Relaxed crystal structures

K6CdAs2Se (R-3m), relaxed in r2SCAN+rVV10:
{"group": "R-3m", "cell": {"a": 5.653, "c": 40.528}, "sites": [["Cd", "3a", 0, 0, 0], ["Se", "3b", 0, 0, 0.5], ["As", "6c", 0, 0, 0.0611], ["K", "6c", 0, 0, 0.1422], ["K", "6c", 0, 0, 0.4195], ["K", "6c", 0, 0, 0.2946]]}

Li3CdAsSe (R-3m), relaxed in r2SCAN+rVV10:
{"group": "R-3m", "cell": {"a": 4.346, "c": 42.356}, "sites": [["As", "6c", 0, 0, 0.3784], ["Cd", "6c", 0, 0, 0.3107], ["Se", "6c", 0, 0, 0.1265], ["Li", "6c", 0, 0, 0.4406], ["Li", "6c", 0, 0, 0.066], ["Li", "6c", 0, 0, 0.1873]]}

Ca2Cd2As2Se (R-3m), relaxed in r2SCAN+rVV10:
{"group": "R-3m", "cell": {"a": 4.337, "c": 31.55}, "sites": [["Se", "3a", 0, 0, 0], ["Ca", "6c", 0, 0, 0.3857], ["Cd", "6c", 0, 0, 0.1366], ["As", "6c", 0, 0, 0.2269]]}

Ca4Cd2As2Se3 (P-3m1), relaxed in r2SCAN+rVV10:
{"group": "P-3m1", "cell": {"a": 4.286, "c": 17.295}, "sites": [["Se", "1a", 0, 0, 0], ["Se", "2d", "1/3", "2/3", 0.8066], ["Ca", "2d", "1/3", "2/3", 0.0967], ["Ca", "2c", 0, 0, 0.2899], ["As", "2d", "1/3", "2/3", 0.3891], ["Cd", "2d", "1/3", "2/3", 0.5545]]}

Sr4Cd2As2Se3 (P-3m1), relaxed in r2SCAN+rVV10:
{"group": "P-3m1", "cell": {"a": 4.434, "c": 18.189}, "sites": [["Se", "1a", 0, 0, 0], ["Se", "2d", "1/3", "2/3", 0.8027], ["Sr", "2d", "1/3", "2/3", 0.0987], ["Sr", "2c", 0, 0, 0.2958], ["As", "2d", "1/3", "2/3", 0.398], ["Cd", "2d", "1/3", "2/3", 0.5535]]}

Sr4Cd2As2Se3 (P-3m1), relaxed in r2SCAN+rVV10:
{"group": "P-3m1", "cell": {"a": 4.435, "c": 36.366}, "sites": [["Sr", "1a", 0, 0, 0], ["Sr", "1b", 0, 0, 0.5], ["Sr", "2c", 0, 0, 0.2041], ["Sr", "2d", "1/3", "2/3", 0.6973], ["Sr", "2d", "1/3", "2/3", 0.4013], ["As", "2d", "1/3", "2/3", 0.051], ["As", "2d", "1/3", "2/3", 0.847], ["Cd", "2d", "1/3", "2/3", 0.9247], ["Cd", "2d", "1/3", "2/3", 0.1287], ["Se", "2d", "1/3", "2/3", 0.2534], ["Se", "2c", 0, 0, 0.352], ["Se", "2d", "1/3", "2/3", 0.5493]]}

Sr4Cd2As2Se3 (P63/mmc), relaxed in r2SCAN+rVV10:
{"group": "P6_3/mmc", "cell": {"a": 4.418, "c": 36.794}, "sites": [["Se", "2b", 0, 0, 0.25], ["Se", "4f", "1/3", "2/3", 0.85], ["Sr", "4f", "1/3", "2/3", 0.1989], ["Sr", "4e", 0, 0, 0.1011], ["As", "4f", "1/3", "2/3", 0.0506], ["Cd", "4f", "1/3", "2/3", 0.9737]]}
